Relaxed point defects in Y5Nb2O12 (C2/m)

Each is one defect in a periodic cell, named by the atoms that it adds and removes. Nearby atoms may have rearranged, and its site needn't be the most stable one. Unless it was free, the lattice is the bulk crystal's, which may come from another functional.

One interstitial He atom (HeNb4O24Y10), relaxed in r2SCAN with the lattice free:
39
Lattice="3.9665 2.9357 7.0516 6.1892 8.8152 0.0085 -12.3781 -5.877 -0.0216" pbc="T T T"
He -6.174 0.002 0.017
Y -0.004 5.856 0.081
O -10.615 -4.406 0.518
O -4.392 1.476 0.531
O -4.411 -1.473 0.577
O 1.744 4.407 0.579
Y -2.738 2.93 0.978
Y 3.433 5.886 1.005
O 5.557 8.799 2.088
O -6.85 -0.044 2.202
O -0.648 2.987 2.165
Y -4.515 0.014 2.326
Y 1.667 2.924 2.325
O -0.697 5.886 2.279
O -2.951 4.306 2.939
O -2.939 1.561 2.951
O 3.233 4.505 2.969
O 3.246 7.261 2.982
Nb -7.29 -1.435 3.547
Nb -1.092 1.3 3.537
Nb -1.09 4.367 3.534
Nb 5.089 7.517 3.566
O -5.429 -1.367 4.142
O -5.441 1.378 4.131
O 0.752 1.556 4.122
O 0.764 4.311 4.134
Y -3.867 2.925 4.756
O -1.495 5.866 4.811
Y 2.332 5.891 4.777
O -1.531 2.983 4.883
O 4.646 5.829 4.935
O -1.559 0.016 5.016
Y -5.643 0.008 6.102
Y 0.565 2.929 6.1
O 2.254 4.408 6.523
O 8.408 10.288 6.526
O -3.989 1.462 6.551
O 2.235 7.345 6.563
Y -8.376 -2.918 7
